Relaxed structures from a DFT study of the aqueous equilibrium [Co(H2O)6]³⁺ ⇌ [Co(OH)(H2O)5]²⁺ + H⁺

They can include metastable forms and fragments. Learned potentials proposed many of the starting structures.

A dissolved species (1 Co, 12 H and 6 O atoms, charge +3, singlet), relaxed in B3LYP-D4 in a continuum of water:
19
pbc="F F F"
Co 0 0 0
O 1.764 -0.714 -0.168
O -0.328 -1.276 1.385
O 0.328 1.276 -1.385
O 0.608 1.288 1.272
O -0.608 -1.288 -1.272
O -1.765 0.712 0.168
H -0.963 -1.971 1.122
H 0.674 0.889 -2.212
H -0.125 1.712 1.758
H 2.058 -1.179 0.639
H 0.125 -1.712 -1.759
H -2.057 1.181 -0.637
H 1.216 0.927 1.946
H -1.216 -0.927 -1.946
H 0.958 1.973 -1.121
H 2.446 -0.042 -0.362
H -0.669 -0.889 2.214
H -2.447 0.04 0.358

A dissolved species (1 Co, 12 H and 6 O atoms, charge +3, singlet), relaxed in B3LYP-D4 in a continuum of water:
19
pbc="F F F"
Co 0 0 -0.001
O -0.791 -0.21 1.726
O -1.71 -0.125 -0.845
O 1.71 0.125 0.842
O 0.791 0.209 -1.728
O -0.187 1.891 0.184
O 0.186 -1.892 -0.185
H -1.281 0.583 2.017
H -1.414 -0.96 1.791
H -2.422 0.345 -0.369
H -1.705 0.226 -1.756
H 1.704 -0.215 1.757
H 2.42 -0.354 0.372
H 1.41 0.961 -1.793
H 1.285 -0.582 -2.015
H -0.566 2.332 -0.601
H 0.663 2.335 0.368
H 0.573 -2.332 0.596
H -0.666 -2.337 -0.36

A dissolved species (1 Co, 12 H and 6 O atoms, charge +3, singlet), relaxed in B3LYP-D4 in a continuum of water:
19
pbc="F F F"
Co 0 -0.001 0
O -0.2 0.068 1.899
O -0.008 -1.907 0.12
O -1.904 0.053 -0.151
O 0.201 -0.07 -1.899
O 0.007 1.906 -0.122
O 1.905 -0.054 0.151
H -2.302 -0.719 -0.597
H -1.051 0.464 2.172
H -0.498 -0.574 -2.359
H 0.374 2.361 0.66
H 2.224 -0.839 0.637
H -0.498 -2.236 0.898
H 1.052 -0.463 -2.172
H 0.5 0.57 2.358
H -2.223 0.843 -0.629
H 0.505 2.236 -0.894
H -0.385 -2.361 -0.658
H 2.303 0.723 0.587

A dissolved species (1 Co, 12 H and 6 O atoms, charge +3, singlet), relaxed in B3LYP-D4 in a continuum of water:
19
pbc="F F F"
Co -0.042 -0.023 0.087
O 1.607 -0.576 -0.699
O -1.674 0.453 0.966
O 0.716 1.606 0.74
O -0.599 0.823 -1.532
O 0.514 -0.866 1.711
O -0.902 -1.627 -0.497
H 2.244 0.149 -0.848
H 1.498 -1.028 -1.558
H -1.757 1.411 1.132
H -2.476 0.181 0.482
H 1.044 2.211 0.046
H 1.458 1.463 1.358
H -1.19 1.587 -1.39
H 0.138 1.147 -2.085
H -0.233 -1.195 2.246
H 1.115 -1.623 1.572
H -1.05 -1.651 -1.461
H -0.414 -2.443 -0.271

A dissolved species (1 Co, 12 H and 6 O atoms, charge +3, quintet), relaxed in B3LYP-D4 in a continuum of water:
19
pbc="F F F"
Co 0.008 0.068 0.08
O 0.309 -1.894 0.417
O 1.879 0.371 0.71
O 0.632 -0.057 -1.832
O -0.652 0.415 1.932
O -1.855 -0.399 -0.49
O -0.277 2.032 -0.302
H 1.22 -2.221 0.295
H -0.283 -2.518 -0.042
H 2.619 0.371 0.076
H 2.188 -0.072 1.521
H 1.586 -0.143 -2.008
H 0.174 -0.677 -2.427
H -0.172 1.057 2.488
H -1.605 0.559 2.077
H -2.361 -1.047 0.033
H -2.045 -0.567 -1.43
H -0.336 2.268 -1.246
H -1.031 2.456 0.148

A dissolved species (1 Co, 12 H and 6 O atoms, charge +3, quintet), relaxed in B3LYP-D4 in a continuum of water:
19
pbc="F F F"
Co 0.026 -0.036 -0.066
O -0.089 0.061 -2.056
O -0.088 -0.138 1.941
O 2.031 -0.033 -0.052
O -2.014 -0.067 -0.051
O 0.105 -2.029 -0.134
O 0.044 1.957 0.021
H -0.223 2.409 0.841
H 0.291 0.597 2.456
H -2.445 0.546 -0.674
H 2.469 -0.814 0.336
H -0.62 -2.553 0.251
H -0.391 0.894 -2.462
H 0.198 -0.967 2.366
H 2.472 0.755 0.315
H -2.411 0.101 0.824
H 0.393 -2.473 -0.951
H -0.524 -0.671 -2.531
H 0.777 2.463 -0.375

A dissolved species (1 Co, 12 H and 6 O atoms, charge +3, quintet), relaxed in B3LYP-D4 in a continuum of water:
19
pbc="F F F"
Co 0.08 0.074 0.1
O 0.934 0.439 1.872
O -0.754 -0.287 -1.734
O 1.077 -1.679 -0.057
O -0.984 1.774 0.141
O 1.587 1.014 -0.782
O -1.41 -0.869 1.021
H 0.578 -2.49 0.151
H 1.908 0.419 1.916
H -1.962 -0.413 1.682
H -1.684 -0.576 -1.717
H 1.742 0.9 -1.737
H -0.868 2.384 -0.612
H 1.55 -1.843 -0.893
H 0.601 -0.05 2.648
H 1.799 1.936 -0.548
H -0.276 -0.934 -2.286
H -1.943 1.696 0.3
H -1.975 -1.495 0.534

A dissolved species (1 Co, 12 H and 6 O atoms, charge +3, quintet), relaxed in B3LYP-D4 in a continuum of water:
19
pbc="F F F"
Co 0.077 0.024 -0.102
O 0.199 -0.215 -2.089
O 0.25 1.976 -0.362
O -0.096 -1.935 0.156
O -0.051 0.315 1.912
O 2.068 -0.137 0.112
O -1.94 0.192 -0.218
H 0.041 -0.477 2.473
H -2.312 1.014 0.154
H 2.511 0.592 0.587
H 0.308 2.58 0.4
H -0.613 -2.304 0.895
H 0.084 -1.101 -2.477
H 2.387 -0.97 0.506
H -2.453 -0.545 0.162
H -0.841 0.788 2.23
H -0.27 0.417 -2.663
H -0.137 -2.559 -0.591
H 0.788 2.345 -1.086

A dissolved species (1 Co, 12 H and 6 O atoms, charge +3, quintet), relaxed in B3LYP-D4 in a continuum of water:
19
pbc="F F F"
Co 0 0.001 -0.001
O -1.448 -1.406 0.006
O -1.318 1.402 -0.619
O 1.449 1.408 -0.008
O 1.318 -1.401 0.62
O 0.388 -0.431 -1.894
O -0.387 0.43 1.894
H -2.186 -1.273 0.628
H -0.783 -0.223 2.498
H 1.854 1.621 0.853
H 2.016 -1.651 -0.013
H 0.672 -1.322 -2.168
H -1.777 1.224 -1.462
H -2.002 1.666 0.023
H 0.789 0.219 -2.498
H -0.678 1.319 2.167
H -1.844 -1.63 -0.857
H 2.18 1.279 -0.64
H 1.759 -1.232 1.473

A dissolved species (1 Co, 14 H and 7 O atoms, charge +3, quintet), relaxed in B3LYP-D4 in a continuum of water:
22
pbc="F F F"
Co -0.016 0.023 0.023
O -0.069 0.967 1.778
O -1.126 1.594 -0.869
O 1.921 -0.696 0.455
O 1.461 1.452 -0.711
O -0.281 -1.788 1.198
O 0.055 -0.937 -1.734
O -2.117 -0.472 0.081
H 0.031 1.935 1.796
H -0.766 0.732 2.417
H -2.032 1.608 -0.512
H -0.771 2.49 -0.731
H 2.076 -1.626 0.208
H 2.538 -0.158 -0.076
H 1.335 1.731 -1.635
H 1.512 2.271 -0.186
H 0.322 -1.846 1.96
H -0.125 -2.597 0.678
H -0.114 -1.896 -1.738
H 0.825 -0.778 -2.309
H -2.213 -1.227 0.689
H -2.447 -0.782 -0.783

A dissolved species (1 Co, 12 H and 6 O atoms, charge +3, quintet), relaxed in B3LYP-D4 in a continuum of water:
19
pbc="F F F"
Co 0.071 0.01 0.011
O -0.524 -0.782 -1.724
O 0.698 0.665 1.79
O -1.737 -0.348 0.823
O 1.773 0.589 -0.853
O -0.683 1.837 -0.472
O 0.796 -1.787 0.529
H -1.657 1.889 -0.47
H -1.446 -1.07 -1.843
H 0.841 -1.984 1.484
H 1.79 0.708 -1.821
H -2.284 -1.055 0.436
H 0.165 1.323 2.272
H 0.05 -1.418 -2.189
H 0.415 -2.57 0.09
H 2.272 1.328 -0.459
H -0.383 2.215 -1.319
H 1.638 0.884 1.923
H -1.794 -0.435 1.792

A dissolved species (1 Co, 12 H and 6 O atoms, charge +3, quintet), relaxed in B3LYP-D4 in a continuum of water:
19
pbc="F F F"
Co -0.069 -0.034 -0.042
O -1.463 -0.804 1.144
O 1.146 0.241 1.554
O -0.816 1.827 0.284
O 1.344 0.723 -1.225
O 0.645 -1.89 -0.318
O -1.28 -0.199 -1.63
H -2.093 -1.466 0.805
H -1.93 -0.239 1.785
H 2.093 0.053 1.415
H 0.886 -0.22 2.373
H -0.481 2.533 -0.298
H -0.732 2.155 1.198
H 1.796 0.164 -1.882
H 1.992 1.359 -0.872
H 0.696 -2.471 0.463
H 1.491 -1.978 -0.794
H -2.225 0.007 -1.504
H -0.999 0.239 -2.455

A dissolved species with 12 outer waters (1 Co, 36 H and 18 O atoms, charge +3, singlet), relaxed in B3LYP-D4 in a continuum of water:
55
pbc="F F F"
Co 0.007 0.039 0.274
O -0.132 0.476 2.151
O 0.003 -1.85 0.606
O -1.891 0.152 0.114
O 0.175 -0.303 -1.59
O 0.044 1.929 -0.074
O 1.934 -0.031 0.439
H -2.423 -0.629 0.465
H -1.003 0.944 2.35
H -0.47 -0.928 -2.019
H 0.923 2.329 0.155
H 2.25 -0.581 1.209
H -0.05 -2.08 1.568
H 1.096 -0.539 -1.883
H -0.091 -0.336 2.725
H -2.22 0.375 -0.804
H -0.137 2.149 -1.038
H -0.686 -2.392 0.117
H 2.321 0.877 0.566
O 0.279 -1.892 3.257
H 1.264 -1.898 3.253
H -0.025 -2.362 4.048
O -2.654 0.837 -2.346
H -1.945 1.49 -2.566
H -3.501 1.293 -2.467
O -1.806 -3.286 -0.684
H -1.606 -4.219 -0.857
H -1.863 -2.834 -1.561
O -0.482 2.491 -2.607
H 0.312 2.183 -3.123
H -0.59 3.432 -2.813
O 1.658 2.373 3.343
H 1.056 1.667 3.027
H 2.229 1.944 3.999
O 2.718 -0.547 -2.313
H 3.037 -0.472 -1.396
H 3.116 -1.356 -2.672
O -3.292 -1.843 1.073
H -4.239 -1.765 0.88
H -2.957 -2.552 0.479
O -1.746 -1.668 -2.849
H -1.591 -1.915 -3.773
H -2.265 -0.829 -2.861
O 2.868 -1.483 2.51
H 3.473 -0.967 3.068
H 3.388 -2.25 2.218
O 2.499 2.536 0.799
H 3.216 3.12 0.511
H 2.381 2.644 1.778
O -2.386 1.771 2.493
H -2.768 1.468 1.651
H -2.982 1.43 3.179
O 1.763 1.647 -3.865
H 1.631 1.32 -4.768
H 2.156 0.893 -3.376

A dissolved species with 12 outer waters (1 Co, 36 H and 18 O atoms, charge +3, singlet), relaxed in B3LYP-D4 in a continuum of water:
55
pbc="F F F"
Co -0.475 0.107 0.023
O -0.439 0.508 1.89
O 0.056 -1.705 0.46
O -2.348 -0.313 0.203
O -0.555 -0.377 -1.849
O -1.021 1.901 -0.37
O 1.374 0.499 -0.221
H -2.496 -1.283 0.371
H -1.322 0.87 2.197
H 0.157 -1.042 -2.042
H -0.47 2.595 0.108
H 1.991 0.416 0.56
H -0.742 -2.29 0.616
H -0.387 0.412 -2.43
H 0.258 1.161 2.187
H -2.854 -0.068 -0.633
H -0.899 2.101 -1.334
H 0.549 -2.1 -0.318
H 1.59 1.358 -0.683
O 1.47 2.179 2.73
H 1.493 2.366 3.681
H 2.227 1.573 2.537
O 1.967 -2.097 2.523
H 1.227 -1.993 1.887
H 1.55 -2.098 3.398
O 1.298 -2.311 -1.784
H 1.268 -3.175 -2.222
H 2.256 -2.086 -1.636
O 1.917 2.809 -1.445
H 1.564 3.387 -0.729
H 2.843 3.062 -1.579
O 3.821 -1.61 -1.133
H 3.69 -1.022 -0.37
H 4.282 -1.062 -1.788
O -3.65 0.442 -1.951
H -3.207 0.116 -2.75
H -4.56 0.113 -2.017
O -2.899 1.247 2.547
H -3.105 2.188 2.431
H -3.203 0.818 1.725
O 3.076 0.234 1.809
H 2.798 -0.651 2.169
H 4.03 0.191 1.646
O -2.263 -2.92 0.733
H -2.575 -3.271 1.581
H -2.503 -3.587 0.034
O 0.538 3.734 0.72
H 0.168 4.588 0.989
H 0.929 3.321 1.529
O -0.222 2.029 -2.928
H 0.642 2.431 -2.678
H -0.543 2.478 -3.724
O -2.897 -4.699 -1.185
H -2.129 -5.196 -1.508
H -3.266 -4.277 -1.978

A dissolved species with 12 outer waters (1 Co, 36 H and 18 O atoms, charge +3, singlet), relaxed in B3LYP-D4 in a continuum of water:
55
pbc="F F F"
Co -0.022 -0.085 0.303
O -0.393 0.235 2.157
O -0.325 -1.936 0.642
O -1.858 0.304 -0.048
O 0.275 -0.373 -1.568
O 0.347 1.793 0.086
O 1.846 -0.444 0.612
H -2.428 -0.485 -0.267
H -0.866 1.113 2.268
H -0.462 -0.893 -2.003
H 1.143 2.059 0.605
H 2 -1.126 1.323
H -1.194 -2.19 1.047
H 1.105 -0.899 -1.728
H 0.409 0.284 2.749
H -1.969 0.939 -0.826
H 0.486 2.088 -0.864
H -0.145 -2.57 -0.123
H 2.312 0.375 0.923
O 2.565 1.917 1.648
H 2.426 1.583 2.563
H 3.414 2.383 1.634
O 0.206 -3.586 -1.331
H 1.073 -3.214 -1.596
H -0.424 -3.207 -1.98
O 0.473 2.668 -2.393
H 1.014 2.171 -3.026
H 0.698 3.626 -2.519
O 1.764 0.356 3.747
H 2.113 -0.549 3.585
H 1.622 0.432 4.703
O 2.399 -2.101 2.648
H 3.276 -2.517 2.631
H 1.772 -2.823 2.816
O 0.997 5.316 -2.626
H 1.941 5.541 -2.618
H 0.66 5.71 -3.447
O -2.167 1.967 -2.056
H -1.255 2.24 -2.315
H -2.532 1.518 -2.834
O -1.549 2.602 2.452
H -2.518 2.568 2.485
H -1.345 3.052 1.616
O 2.44 -1.936 -1.878
H 3.04 -1.886 -2.639
H 2.965 -1.666 -1.106
O -3.452 -1.76 -0.666
H -4.394 -1.548 -0.744
H -3.348 -2.293 0.157
O -2.644 -2.859 1.693
H -2.601 -3.807 1.895
H -2.994 -2.439 2.495
O -1.593 -1.926 -2.66
H -2.377 -1.922 -2.062
H -1.926 -1.8 -3.561
